Relaxed structures from a DFT study of As on P's site at the coherent twin boundary on (111) in BP (F-43m); a rotation twin

They can include metastable forms, forms that only their symmetry keeps from distorting, and reference structures, such as a clean host or a free molecule. Many lattices were held, and may come from another functional. Learned potentials proposed many of the starting structures, and made any amorphous part.

A periodic cell with the fault and a point defect at one site (1 As, 168 B and 167 P atoms), relaxed in r2SCAN:
336
Lattice="9.6139 -5.5506 0 0 11.1011 0 0 0 36.678" pbc="T T T"
P 9.611 -5.549 1.937
P 4.805 -2.772 1.937
P 8.011 -2.773 1.937
P 3.203 -0.004 1.921
P 6.409 0.002 1.937
P 1.595 2.781 1.921
P 4.812 2.781 1.921
P 8.01 2.778 1.937
P -0.001 5.553 1.937
P 3.203 5.554 1.937
P 6.407 5.553 1.937
P 1.601 8.329 1.937
B 3.203 1.853 2.515
B 6.408 -3.698 2.592
B 1.6 -0.922 2.592
B 4.807 -0.921 2.592
B 8.012 -0.923 2.592
B -0.001 1.851 2.592
B 6.408 1.851 2.592
B 9.613 1.853 2.592
B 1.603 4.628 2.592
B 4.804 4.629 2.592
B 8.009 4.627 2.592
B 3.203 7.405 2.592
P 6.409 -3.7 4.556
P 9.598 -3.703 4.558
P 4.817 -0.936 4.558
P 8.013 -0.926 4.556
P 6.425 1.847 4.558
As 3.204 1.85 4.554
P 1.597 4.642 4.558
P 4.81 4.642 4.558
P 8.008 4.625 4.556
P 0 7.401 4.556
P 3.204 7.405 4.555
P 1.59 10.165 4.558
B 6.416 -1.857 5.21
B 3.204 -1.847 5.211
B 1.54 0.89 5.235
B 4.868 0.89 5.235
B 8.022 0.923 5.211
B 0.001 3.7 5.211
B 6.407 3.7 5.211
B 9.606 3.693 5.211
B 3.204 3.771 5.235
B 1.599 6.486 5.21
B 4.809 6.487 5.21
B 8.001 6.474 5.21
P 6.411 -1.852 7.174
P 1.591 0.918 7.183
P 4.818 0.918 7.183
P 8.013 0.924 7.174
P -0.001 3.7 7.173
P 3.204 3.712 7.183
P 6.409 3.7 7.173
P 9.612 3.698 7.174
P 1.602 6.477 7.174
P 4.806 6.477 7.174
P 8.009 6.474 7.174
P 3.204 9.249 7.173
B 4.808 -2.775 7.829
B 8.012 -2.778 7.829
B 3.205 -0.002 7.827
B 6.416 -0.005 7.838
B 1.601 2.775 7.827
B 4.808 2.775 7.827
B 8.011 2.773 7.829
B 0.001 5.55 7.829
B 9.607 5.546 7.838
B 3.204 5.557 7.838
B 6.407 5.55 7.829
B 1.601 8.325 7.829
P 8.012 -2.779 9.815
P 3.205 -0.003 9.814
P 6.413 -0.005 9.819
P 1.603 2.773 9.814
P 4.808 2.773 9.814
P 8.011 2.772 9.815
P 0.001 5.548 9.815
P 6.409 5.548 9.815
P 9.611 5.546 9.82
P 3.205 5.552 9.819
P 1.602 8.323 9.815
P 4.808 8.324 9.815
B 6.411 -1.854 10.476
B 1.602 0.922 10.473
B 4.808 0.922 10.473
B 8.013 0.922 10.476
B 0.001 3.697 10.473
B 3.205 3.698 10.473
B 6.409 3.698 10.473
B 1.602 6.474 10.476
B 4.808 6.474 10.476
B 8.011 6.473 10.476
B -0.001 9.246 10.476
B 3.205 9.248 10.473
P 6.41 -1.854 12.434
P 1.603 0.922 12.432
P 4.808 0.922 12.432
P 8.013 0.922 12.434
P 0.001 3.697 12.432
P 3.205 3.697 12.432
P 6.41 3.697 12.432
P 1.602 6.473 12.434
P 4.808 6.473 12.434
P 8.012 6.472 12.434
P 0.001 9.247 12.434
P 3.205 9.248 12.432
B 4.808 -0.928 13.086
B 8.012 -0.929 13.087
B 0.001 1.847 13.086
B 3.205 1.847 13.086
B 6.41 1.847 13.086
B 1.603 4.622 13.086
B 4.808 4.622 13.086
B 8.012 4.622 13.086
B 0.001 7.397 13.088
B 3.205 7.398 13.086
B 6.41 7.397 13.088
B 1.603 10.173 13.086
P 4.808 -0.928 15.048
P 8.012 -0.929 15.048
P 0.001 1.847 15.047
P 3.205 1.847 15.048
P 6.41 1.847 15.048
P 1.603 4.622 15.048
P 4.808 4.622 15.048
P 8.012 4.622 15.048
P 0.001 7.397 15.049
P 3.205 7.397 15.048
P 6.41 7.397 15.049
P 1.603 10.173 15.047
B 8.013 -2.779 15.702
B 3.205 -0.003 15.701
B 6.41 -0.003 15.701
B 1.603 2.772 15.701
B 4.807 2.772 15.701
B 8.012 2.772 15.702
B 0.001 5.547 15.702
B 3.205 5.547 15.701
B 6.41 5.547 15.702
B 1.603 8.323 15.702
B 4.807 8.323 15.702
B 0.001 11.098 15.701
P 8.012 -2.778 17.663
P 3.205 -0.003 17.663
P 6.41 -0.003 17.663
P 1.603 2.772 17.663
P 4.808 2.773 17.663
P 8.012 2.773 17.663
P 0.001 5.548 17.663
P 3.205 5.548 17.663
P 6.41 5.548 17.663
P 1.603 8.323 17.663
P 4.808 8.323 17.663
P 0.001 11.098 17.663
B 6.41 -1.853 18.317
B 1.603 0.922 18.317
B 4.807 0.923 18.317
B 8.012 0.923 18.317
B 0.001 3.698 18.317
B 3.205 3.698 18.316
B 6.41 3.698 18.317
B 1.603 6.473 18.316
B 4.808 6.473 18.316
B 8.012 6.473 18.316
B 0.001 9.248 18.316
B 3.205 9.249 18.317
P 6.41 -1.852 20.278
P 1.603 0.923 20.278
P 4.808 0.923 20.278
P 8.012 0.923 20.278
P 0.001 3.699 20.278
P 3.205 3.699 20.278
P 6.41 3.699 20.278
P 1.603 6.474 20.278
P 4.808 6.474 20.278
P 8.012 6.474 20.278
P 0.001 9.249 20.278
P 3.205 9.249 20.278
B 4.807 -0.927 20.932
B 8.012 -0.927 20.932
B 0 1.849 20.932
B 3.205 1.849 20.932
B 6.41 1.849 20.932
B 1.603 4.624 20.932
B 4.807 4.624 20.932
B 8.012 4.624 20.932
B 0 7.399 20.932
B 3.205 7.399 20.931
B 6.41 7.399 20.931
B 1.603 10.174 20.932
P 6.41 -3.701 22.893
P 1.603 -0.926 22.893
P 4.807 -0.926 22.893
P 8.012 -0.926 22.893
P 0 1.85 22.893
P 3.205 1.85 22.893
P 6.41 1.85 22.893
P 1.603 4.625 22.893
P 4.807 4.625 22.893
P 8.012 4.625 22.893
P 0 7.4 22.893
P 3.205 7.4 22.893
B 4.807 -2.776 23.547
B 8.012 -2.776 23.547
B 0 0 23.547
B 3.205 0 23.547
B 6.41 0 23.547
B 1.603 2.775 23.546
B 4.807 2.775 23.547
B 8.012 2.775 23.547
B 0 5.55 23.547
B 3.205 5.55 23.546
B 6.41 5.55 23.547
B 1.603 8.325 23.546
P 4.807 -2.774 25.507
P 8.012 -2.774 25.507
P 0 0.002 25.507
P 3.205 0.002 25.507
P 6.409 0.002 25.507
P 1.602 2.777 25.507
P 4.807 2.777 25.507
P 8.012 2.777 25.507
P 0 5.552 25.507
P 3.205 5.552 25.507
P 6.41 5.552 25.507
P 1.603 8.328 25.507
B 8.012 -4.624 26.162
B 3.205 -1.848 26.162
B 6.409 -1.848 26.162
B 1.602 0.927 26.162
B 4.807 0.927 26.162
B 8.011 0.927 26.162
B 0 3.702 26.162
B 3.205 3.702 26.162
B 6.409 3.702 26.162
B 1.602 6.477 26.162
B 4.807 6.477 26.162
B 0 9.253 26.162
P 8.011 -4.622 28.147
P 3.204 -1.846 28.147
P 6.409 -1.846 28.147
P 1.602 0.929 28.147
P 4.806 0.929 28.147
P 8.011 0.929 28.147
P -0.001 3.704 28.147
P 3.204 3.704 28.147
P 6.409 3.704 28.147
P 1.602 6.479 28.147
P 4.806 6.479 28.147
P -0.001 9.255 28.147
B 4.806 -2.772 28.806
B 8.011 -2.771 28.806
B 0 0.004 28.805
B 3.204 0.004 28.806
B 6.408 0.004 28.805
B 1.602 2.779 28.806
B 4.806 2.779 28.806
B 8.011 2.779 28.806
B -0.001 5.554 28.806
B 3.204 5.554 28.805
B 6.409 5.554 28.806
B 1.602 8.329 28.806
P 4.806 -2.771 30.765
P 8.01 -2.771 30.765
P -0.001 0.005 30.764
P 3.203 0.005 30.765
P 6.408 0.005 30.764
P 9.613 0.005 30.765
P 1.601 2.78 30.765
P 4.806 2.78 30.765
P 8.011 2.78 30.765
P 3.204 5.555 30.764
P 6.408 5.555 30.765
P 1.601 8.33 30.765
B 6.408 -3.696 31.419
B 9.613 -3.696 31.418
B 1.601 -0.921 31.418
B 4.806 -0.921 31.418
B 8.01 -0.92 31.418
B 3.204 1.855 31.419
B 6.408 1.855 31.418
B 9.613 1.855 31.419
B 1.601 4.63 31.418
B 4.806 4.63 31.418
B 8.011 4.63 31.418
B 3.204 7.404 31.418
P 6.408 -3.696 33.381
P 9.612 -3.695 33.38
P 1.601 -0.921 33.38
P 4.805 -0.921 33.38
P 8.009 -0.92 33.379
P 3.203 1.855 33.381
P 6.408 1.855 33.38
P 9.612 1.855 33.381
P 1.6 4.631 33.38
P 4.806 4.63 33.38
P 8.011 4.631 33.379
P 3.203 7.404 33.379
B 8.01 -4.621 34.035
B 3.203 -1.848 34.031
B 6.408 -1.846 34.035
B 9.61 -1.844 34.031
B 1.6 0.929 34.033
B 4.806 0.93 34.034
B 8.01 0.93 34.035
B 3.203 3.706 34.034
B 6.41 3.706 34.031
B 9.613 3.705 34.035
B 1.601 6.48 34.035
B 4.806 6.48 34.035
P 8.01 -4.621 35.997
P 6.408 -1.847 35.998
P 9.609 -1.845 35.991
P 1.6 0.928 35.995
P 4.806 0.928 35.995
P 8.01 0.929 35.998
P 3.203 3.706 35.995
P 6.411 3.706 35.991
P 9.613 3.704 35.998
P 1.6 6.479 35.998
P 4.806 6.479 35.998
P 3.203 9.25 35.991
B 3.203 -0.004 36.642
B 1.595 2.782 36.641
B 4.812 2.783 36.642
B 9.612 -5.547 36.652
B 4.806 -2.772 36.651
B 8.01 -2.771 36.651
B 6.408 0.003 36.652
B 9.612 0.003 36.651
B 8.011 2.779 36.652
B 3.203 5.555 36.652
B 6.408 5.554 36.651
B 1.601 8.329 36.651

A periodic cell with the fault and a point defect at one site (1 As, 168 B and 167 P atoms), relaxed in r2SCAN:
336
Lattice="9.6139 -5.5506 0 0 11.1011 0 0 0 36.678" pbc="T T T"
As 9.613 -5.549 1.939
P 4.809 -2.775 1.939
P 8.006 -2.758 1.941
P 3.219 -0.003 1.941
P 6.408 0.002 1.94
P 9.613 0.005 1.939
P 1.606 2.793 1.942
P 4.803 2.775 1.939
P 7.999 2.765 1.941
P 6.393 5.548 1.941
P 3.203 5.552 1.94
P 1.613 8.316 1.942
B 6.411 -3.7 2.596
B 1.663 -0.959 2.619
B 4.817 -0.926 2.594
B 8.007 -0.913 2.594
B 6.401 1.844 2.594
B -0.001 1.923 2.619
B 3.202 1.85 2.595
B 1.605 4.637 2.594
B 4.796 4.625 2.594
B 7.949 4.591 2.619
B -0.001 7.404 2.595
B 3.211 7.394 2.594
P 6.409 -3.699 4.558
P 1.613 -0.931 4.569
P 4.809 -0.925 4.559
P 8.011 -0.922 4.559
P 6.407 1.85 4.559
P 0 1.864 4.568
P 3.205 1.851 4.558
P 1.602 4.628 4.559
P 4.804 4.625 4.559
P 8 4.62 4.568
P 0 7.401 4.558
P 3.206 7.4 4.559
B 8.011 -4.624 5.211
B 3.211 -1.853 5.222
B 6.411 -1.849 5.213
B 1.603 0.927 5.211
B 4.807 0.925 5.213
B 8.011 0.927 5.213
B 0 3.708 5.222
B 3.204 3.701 5.213
B 6.403 3.698 5.222
B 1.603 6.477 5.213
B 4.808 6.475 5.213
B 0 9.251 5.211
P 8.012 -4.625 7.173
P 3.209 -1.852 7.179
P 6.41 -1.85 7.175
P 1.603 0.926 7.173
P 4.807 0.925 7.175
P 8.012 0.926 7.175
P 0 3.705 7.178
P 3.204 3.7 7.174
P 6.405 3.699 7.179
P 1.603 6.477 7.175
P 4.808 6.476 7.175
P 0 9.251 7.173
B 4.81 -2.776 7.832
B 8.013 -2.774 7.83
B 0.001 0 7.828
B 3.205 0 7.83
B 6.41 0 7.83
B 1.602 2.776 7.83
B 4.805 2.774 7.832
B 8.011 2.776 7.83
B 0.001 5.553 7.832
B 3.205 5.551 7.829
B 6.41 5.55 7.83
B 1.603 8.326 7.83
P 4.809 -2.776 9.816
P 8.013 -2.776 9.815
P 0.001 0 9.813
P 3.206 0 9.815
P 6.41 0 9.815
P 1.603 2.775 9.815
P 4.807 2.774 9.816
P 8.013 2.775 9.815
P 0.001 5.551 9.816
P 3.206 5.55 9.815
P 6.41 5.55 9.815
P 1.603 8.326 9.815
B 8.013 -4.626 10.473
B 3.206 -1.851 10.473
B 6.411 -1.851 10.474
B 1.603 0.925 10.473
B 4.808 0.924 10.474
B 8.012 0.925 10.474
B 0.001 3.7 10.474
B 3.205 3.7 10.474
B 6.41 3.7 10.473
B 1.604 6.476 10.474
B 4.808 6.475 10.474
B 0.001 9.251 10.473
P 8.013 -4.626 12.432
P 3.206 -1.851 12.432
P 6.411 -1.851 12.433
P 1.604 0.924 12.432
P 4.808 0.924 12.433
P 8.013 0.925 12.433
P 0.001 3.7 12.433
P 3.206 3.7 12.433
P 6.411 3.7 12.432
P 1.604 6.475 12.433
P 4.808 6.475 12.433
P 0.001 9.25 12.432
B 6.411 -3.701 13.086
B 1.604 -0.926 13.086
B 4.808 -0.926 13.086
B 8.013 -0.926 13.086
B 0.002 1.849 13.086
B 3.206 1.849 13.086
B 6.41 1.849 13.086
B 1.604 4.625 13.086
B 4.808 4.624 13.086
B 8.013 4.625 13.086
B 0.001 7.4 13.086
B 3.206 7.4 13.086
P 6.411 -3.701 15.047
P 1.604 -0.926 15.047
P 4.808 -0.926 15.047
P 8.013 -0.926 15.047
P 0.001 1.849 15.047
P 3.206 1.849 15.047
P 6.411 1.849 15.047
P 1.604 4.625 15.047
P 4.808 4.624 15.047
P 8.013 4.624 15.047
P 0.001 7.4 15.047
P 3.206 7.4 15.047
B 4.808 -2.776 15.701
B 8.013 -2.776 15.701
B 0.001 -0.001 15.701
B 3.206 -0.001 15.701
B 6.41 -0.001 15.701
B 1.604 2.774 15.701
B 4.808 2.774 15.701
B 8.013 2.774 15.701
B 0.001 5.55 15.701
B 3.206 5.549 15.701
B 6.411 5.549 15.7
B 1.604 8.325 15.701
P 4.808 -2.776 17.662
P 8.013 -2.776 17.662
P 0.001 -0.001 17.662
P 3.206 -0.001 17.662
P 6.41 -0.001 17.662
P 1.603 2.774 17.662
P 4.808 2.774 17.662
P 8.013 2.774 17.662
P 0.001 5.55 17.662
P 3.206 5.55 17.662
P 6.41 5.55 17.662
P 1.603 8.325 17.662
B 8.013 -4.626 18.316
B 3.206 -1.851 18.316
B 6.41 -1.851 18.316
B 1.603 0.924 18.316
B 4.808 0.924 18.316
B 8.012 0.924 18.316
B 0.001 3.699 18.316
B 3.205 3.699 18.316
B 6.41 3.699 18.316
B 1.603 6.475 18.316
B 4.808 6.475 18.316
B 0.001 9.25 18.316
P 8.012 -4.626 20.277
P 3.205 -1.851 20.277
P 6.41 -1.851 20.277
P 1.603 0.924 20.277
P 4.807 0.924 20.277
P 8.012 0.924 20.277
P 0.001 3.7 20.277
P 3.205 3.7 20.277
P 6.41 3.7 20.277
P 1.603 6.475 20.277
P 4.808 6.475 20.277
P 0.001 9.25 20.277
B 6.41 -3.701 20.931
B 1.603 -0.926 20.931
B 4.807 -0.926 20.931
B 8.012 -0.926 20.931
B 0 1.85 20.931
B 3.205 1.85 20.931
B 6.41 1.85 20.931
B 1.603 4.625 20.931
B 4.807 4.625 20.931
B 8.012 4.625 20.931
B 0 7.4 20.931
B 3.205 7.4 20.931
P 6.409 -3.7 22.892
P 1.602 -0.925 22.893
P 4.807 -0.925 22.892
P 8.011 -0.925 22.892
P 0 1.85 22.892
P 3.204 1.85 22.892
P 6.409 1.85 22.892
P 1.602 4.625 22.892
P 4.807 4.625 22.892
P 8.011 4.625 22.892
P 0 7.401 22.892
P 3.205 7.401 22.892
B 4.807 -2.775 23.546
B 8.011 -2.775 23.546
B 0 0 23.546
B 3.204 0 23.546
B 6.409 0 23.546
B 1.602 2.775 23.546
B 4.807 2.775 23.546
B 8.011 2.775 23.546
B 0 5.551 23.546
B 3.204 5.551 23.546
B 6.409 5.551 23.546
B 1.602 8.326 23.546
P 4.806 -2.775 25.506
P 8.011 -2.775 25.506
P -0.001 0.001 25.506
P 3.204 0.001 25.506
P 6.408 0.001 25.506
P 1.602 2.776 25.506
P 4.806 2.776 25.506
P 8.011 2.776 25.506
P -0.001 5.551 25.506
P 3.204 5.551 25.506
P 6.408 5.551 25.506
P 1.602 8.326 25.506
B 8.011 -4.625 26.161
B 3.204 -1.849 26.161
B 6.408 -1.849 26.161
B 9.613 -1.85 26.161
B 1.601 0.926 26.161
B 4.806 0.926 26.161
B 8.01 0.926 26.161
B 3.204 3.701 26.161
B 6.408 3.701 26.161
B 9.613 3.701 26.161
B 1.601 6.476 26.161
B 4.806 6.476 26.161
P 8.01 -4.624 28.146
P 3.203 -1.849 28.146
P 6.408 -1.849 28.146
P 9.612 -1.849 28.145
P 1.601 0.926 28.146
P 4.806 0.926 28.146
P 8.01 0.926 28.146
P 3.204 3.702 28.146
P 6.408 3.702 28.145
P 9.612 3.701 28.146
P 1.601 6.477 28.146
P 4.805 6.477 28.146
B 9.612 -5.549 28.805
B 4.805 -2.774 28.804
B 8.01 -2.774 28.805
B 3.203 0.001 28.805
B 6.408 0.001 28.805
B 9.613 0.001 28.804
B 1.601 2.777 28.805
B 4.806 2.777 28.804
B 8.01 2.776 28.805
B 3.203 5.552 28.805
B 6.408 5.552 28.805
B 1.601 8.327 28.805
P 9.612 -5.549 30.764
P 4.804 -2.773 30.763
P 8.009 -2.773 30.764
P 3.203 0.002 30.764
P 6.408 0.001 30.765
P 9.612 0 30.763
P 1.601 2.777 30.763
P 4.807 2.777 30.763
P 8.01 2.776 30.764
P 3.203 5.552 30.765
P 6.407 5.552 30.764
P 1.601 8.327 30.764
B 6.406 -3.697 31.415
B 9.612 -3.698 31.417
B 1.601 -0.924 31.417
B 4.805 -0.923 31.418
B 8.01 -0.923 31.418
B 9.612 1.85 31.415
B 3.205 1.853 31.415
B 6.408 1.852 31.418
B 1.601 4.627 31.418
B 4.806 4.627 31.418
B 8.009 4.627 31.417
B 3.203 7.402 31.418
P 6.404 -3.696 33.375
P 9.612 -3.697 33.378
P 1.602 -0.924 33.378
P 4.805 -0.923 33.381
P 8.01 -0.923 33.381
P 9.612 1.849 33.375
P 3.206 1.854 33.375
P 6.408 1.852 33.381
P 1.601 4.627 33.381
P 4.805 4.628 33.381
P 8.009 4.627 33.378
P 3.203 7.403 33.381
B 8.004 -4.62 34.025
B 3.203 -1.848 34.035
B 6.407 -1.848 34.035
B 9.612 -1.848 34.035
B 1.607 0.931 34.025
B 4.805 0.928 34.035
B 8.01 0.927 34.035
B 3.203 3.703 34.035
B 6.407 3.702 34.035
B 9.612 3.696 34.025
B 1.6 6.478 34.035
B 4.805 6.478 34.035
P 8.005 -4.621 35.983
P 3.204 -1.849 35.998
P 6.409 -1.849 35.998
P 9.612 -1.847 35.998
P 1.606 0.93 35.983
P 4.805 0.926 35.998
P 8.01 0.928 35.998
P 3.202 3.702 35.998
P 6.407 3.702 35.998
P 9.612 3.696 35.983
P 1.601 6.478 35.998
P 4.806 6.477 35.998
B 9.613 -5.549 36.577
B 4.807 -2.774 36.653
B 8.012 -2.773 36.653
B 3.203 0 36.653
B 6.408 0.002 36.654
B 9.613 0.003 36.654
B 1.599 2.778 36.653
B 4.804 2.776 36.654
B 8.009 2.779 36.653
B 3.203 5.552 36.653
B 6.409 5.551 36.653
B 1.602 8.329 36.653

A periodic cell with the fault and a point defect at one site (1 As, 168 B and 167 P atoms), relaxed in r2SCAN:
336
Lattice="9.6139 -5.5506 0 0 11.1011 0 0 0 36.678" pbc="T T T"
P 4.806 -2.775 1.937
P 8.011 -2.775 1.937
P -0.001 0 1.937
P 3.204 0 1.937
P 6.409 0 1.937
P 1.602 2.775 1.937
P 4.806 2.775 1.937
P 8.011 2.775 1.937
P -0.001 5.551 1.937
P 3.204 5.551 1.937
P 6.409 5.551 1.937
P 1.602 8.326 1.937
B 6.409 -3.7 2.591
B 1.602 -0.925 2.591
B 4.807 -0.925 2.591
B 8.011 -0.925 2.591
B 0 1.85 2.591
B 3.204 1.85 2.591
B 6.409 1.85 2.591
B 1.602 4.626 2.591
B 4.807 4.626 2.591
B 8.011 4.626 2.591
B 0 7.401 2.591
B 3.204 7.401 2.591
P 6.409 -3.7 4.553
P 1.602 -0.925 4.553
P 4.807 -0.925 4.553
P 8.011 -0.925 4.553
P 0 1.851 4.553
P 3.204 1.85 4.553
P 6.409 1.85 4.552
P 1.602 4.626 4.553
P 4.807 4.626 4.553
P 8.011 4.626 4.553
P 0 7.401 4.553
P 3.204 7.401 4.552
B 8.011 -4.625 5.206
B 3.205 -1.85 5.206
B 6.409 -1.85 5.206
B 1.602 0.925 5.206
B 4.807 0.925 5.206
B 8.011 0.925 5.206
B 0 3.701 5.206
B 3.204 3.701 5.206
B 6.409 3.701 5.206
B 1.602 6.476 5.206
B 4.807 6.476 5.206
B 0 9.251 5.206
P 8.011 -4.625 7.167
P 3.205 -1.85 7.167
P 6.409 -1.85 7.166
P 1.602 0.925 7.167
P 4.807 0.925 7.167
P 8.011 0.925 7.166
P 0 3.701 7.167
P 3.204 3.701 7.166
P 6.409 3.7 7.167
P 1.602 6.476 7.166
P 4.807 6.476 7.167
P 0 9.251 7.167
B 4.808 -2.775 7.821
B 8.012 -2.775 7.821
B 0 0 7.822
B 3.205 0 7.821
B 6.409 0 7.822
B 1.603 2.776 7.821
B 4.806 2.775 7.821
B 8.011 2.775 7.822
B 0 5.552 7.821
B 3.205 5.551 7.822
B 6.409 5.551 7.821
B 1.603 8.326 7.821
P 4.808 -2.776 9.806
P 8.012 -2.775 9.806
P 0 0 9.807
P 3.206 0 9.806
P 6.41 0 9.807
P 1.603 2.776 9.807
P 4.806 2.775 9.806
P 8.012 2.775 9.807
P 0.001 5.552 9.806
P 3.205 5.551 9.807
P 6.409 5.55 9.806
P 1.603 8.326 9.806
B 8.011 -4.625 10.465
B 3.207 -1.851 10.463
B 6.41 -1.85 10.466
B 1.603 0.925 10.465
B 4.807 0.925 10.466
B 8.012 0.925 10.466
B 0 3.703 10.463
B 3.205 3.7 10.466
B 6.408 3.699 10.463
B 1.603 6.476 10.466
B 4.807 6.476 10.466
B 0 9.25 10.465
P 8.012 -4.625 12.424
P 3.209 -1.852 12.42
P 6.41 -1.85 12.426
P 1.604 0.926 12.424
P 4.808 0.925 12.426
P 8.012 0.925 12.426
P 0.001 3.704 12.42
P 3.206 3.7 12.426
P 6.407 3.699 12.42
P 1.604 6.476 12.426
P 4.808 6.475 12.426
P 0.001 9.25 12.424
B 6.41 -3.7 13.08
B 1.609 -0.928 13.07
B 4.808 -0.925 13.08
B 8.013 -0.925 13.08
B 0.001 1.857 13.07
B 3.206 1.85 13.08
B 6.41 1.85 13.08
B 1.603 4.626 13.08
B 4.808 4.625 13.08
B 8.007 4.622 13.07
B 0.001 7.4 13.08
B 3.206 7.401 13.08
P 6.409 -3.7 15.043
P 1.609 -0.928 15.028
P 4.808 -0.925 15.043
P 8.013 -0.926 15.043
P 0.001 1.856 15.028
P 3.207 1.851 15.043
P 6.411 1.85 15.043
P 1.604 4.625 15.043
P 4.809 4.626 15.043
P 8.008 4.623 15.028
P 0.001 7.399 15.043
P 3.205 7.401 15.043
B 0.001 0 15.622
B 4.807 -2.775 15.698
B 8.012 -2.777 15.698
B 3.205 0.002 15.698
B 6.411 0 15.698
B 1.605 2.774 15.698
B 4.81 2.776 15.698
B 8.015 2.775 15.698
B 0.001 5.549 15.698
B 3.206 5.551 15.698
B 6.411 5.552 15.698
B 1.602 8.326 15.698
P 4.806 -2.774 17.662
P 8.002 -2.764 17.664
As 0.002 0 17.662
P 3.222 0.004 17.664
P 6.411 0 17.663
P 1.615 2.787 17.664
P 4.811 2.777 17.662
P 8.009 2.76 17.664
P 0.002 5.547 17.662
P 3.206 5.551 17.662
P 6.395 5.555 17.664
P 1.608 8.31 17.664
B 7.951 -4.59 18.342
B 3.204 -1.849 18.318
B 6.404 -1.842 18.317
B 4.819 0.927 18.317
B 8.01 0.915 18.317
B 1.665 0.961 18.342
B 0.002 3.698 18.318
B 3.213 3.708 18.317
B 6.413 3.701 18.318
B 1.607 6.466 18.317
B 4.798 6.478 18.317
B 0.001 9.18 18.342
P 8.002 -4.619 20.291
P 3.207 -1.851 20.281
P 6.409 -1.849 20.282
P 1.615 0.932 20.291
P 4.811 0.926 20.282
P 8.013 0.923 20.282
P 0.002 3.701 20.281
P 3.208 3.701 20.282
P 6.411 3.7 20.281
P 1.604 6.473 20.282
P 4.807 6.476 20.282
P 0.002 9.238 20.291
B 6.405 -3.697 20.945
B 1.605 -0.926 20.933
B 4.808 -0.924 20.936
B 8.012 -0.926 20.936
B 6.412 1.85 20.936
B 0.001 1.851 20.933
B 3.212 1.854 20.945
B 1.605 4.624 20.936
B 4.809 4.626 20.936
B 8.012 4.625 20.933
B 0.002 7.393 20.945
B 3.205 7.4 20.936
P 6.407 -3.698 22.902
P 1.604 -0.925 22.896
P 4.808 -0.925 22.898
P 8.013 -0.926 22.898
P 0.001 1.85 22.896
P 3.21 1.852 22.903
P 6.411 1.85 22.898
P 1.604 4.625 22.898
P 4.809 4.626 22.898
P 8.013 4.625 22.897
P 0.001 7.396 22.903
P 3.205 7.401 22.898
B 4.806 -2.774 23.554
B 8.012 -2.776 23.552
B 0.001 0 23.55
B 3.206 0 23.552
B 6.41 0 23.551
B 1.604 2.775 23.552
B 4.81 2.776 23.554
B 8.013 2.775 23.552
B 0.001 5.548 23.554
B 3.206 5.55 23.551
B 6.41 5.551 23.552
B 1.603 8.325 23.552
P 4.807 -2.775 25.514
P 8.013 -2.776 25.513
P 0.001 0 25.511
P 3.206 0 25.512
P 6.411 0 25.512
P 1.604 2.775 25.512
P 4.809 2.776 25.514
P 8.013 2.775 25.512
P 0.001 5.549 25.514
P 3.206 5.55 25.512
P 6.411 5.55 25.513
P 1.604 8.326 25.512
B 8.013 -4.626 26.167
B 3.205 -1.85 26.168
B 6.41 -1.851 26.167
B 1.603 0.925 26.167
B 4.808 0.925 26.167
B 8.013 0.925 26.167
B 0.001 3.699 26.169
B 3.206 3.7 26.167
B 6.411 3.7 26.168
B 1.603 6.475 26.167
B 4.808 6.475 26.167
B 0.001 9.251 26.167
P 8.012 -4.626 28.152
P 3.205 -1.85 28.153
P 6.41 -1.85 28.152
P 1.603 0.925 28.152
P 4.808 0.925 28.152
P 8.012 0.925 28.152
P 0.001 3.7 28.153
P 3.205 3.7 28.152
P 6.41 3.7 28.153
P 1.603 6.476 28.152
P 4.808 6.475 28.153
P 0.001 9.251 28.152
B 4.807 -2.775 28.811
B 8.012 -2.775 28.811
B 0.001 0 28.811
B 3.205 0 28.811
B 6.41 0 28.811
B 1.603 2.775 28.811
B 4.808 2.775 28.811
B 8.012 2.775 28.811
B 0.001 5.55 28.811
B 3.205 5.55 28.811
B 6.41 5.551 28.811
B 1.603 8.326 28.811
P 4.807 -2.775 30.77
P 8.012 -2.775 30.77
P 0 0 30.77
P 3.205 0 30.77
P 6.409 0 30.77
P 1.603 2.775 30.77
P 4.807 2.775 30.77
P 8.012 2.775 30.77
P 0 5.55 30.77
P 3.205 5.551 30.77
P 6.409 5.551 30.77
P 1.603 8.326 30.77
B 6.409 -3.7 31.423
B 1.603 -0.925 31.423
B 4.807 -0.925 31.423
B 8.012 -0.925 31.423
B 0 1.85 31.423
B 3.205 1.85 31.423
B 6.409 1.85 31.423
B 1.603 4.625 31.423
B 4.807 4.625 31.423
B 8.012 4.625 31.423
B 0 7.401 31.423
B 3.205 7.401 31.423
P 6.409 -3.7 33.385
P 1.602 -0.925 33.385
P 4.807 -0.925 33.385
P 8.011 -0.925 33.385
P 0 1.85 33.385
P 3.204 1.85 33.385
P 6.409 1.85 33.385
P 1.602 4.626 33.385
P 4.807 4.626 33.385
P 8.011 4.626 33.385
P 0 7.401 33.385
P 3.204 7.401 33.385
B 8.011 -4.625 34.038
B 3.205 -1.85 34.038
B 6.409 -1.85 34.038
B 1.602 0.925 34.038
B 4.807 0.925 34.038
B 8.012 0.925 34.038
B 0 3.7 34.038
B 3.204 3.7 34.038
B 6.409 3.7 34.038
B 1.602 6.476 34.038
B 4.807 6.476 34.038
B 0 9.251 34.038
P 8.011 -4.625 36
P 3.204 -1.85 36
P 6.409 -1.85 36
P 1.602 0.925 36
P 4.806 0.925 36
P 8.011 0.925 36
P -0.001 3.7 36
P 3.204 3.7 36
P 6.409 3.7 36
P 1.602 6.476 36
P 4.806 6.476 36
P 0 9.251 36
B 4.807 -2.775 36.654
B 8.011 -2.775 36.654
B 0 0 36.654
B 3.204 0 36.654
B 6.409 0 36.654
B 1.602 2.775 36.654
B 4.807 2.775 36.654
B 8.011 2.775 36.654
B 0 5.551 36.654
B 3.204 5.551 36.654
B 6.409 5.551 36.654
B 1.602 8.326 36.654
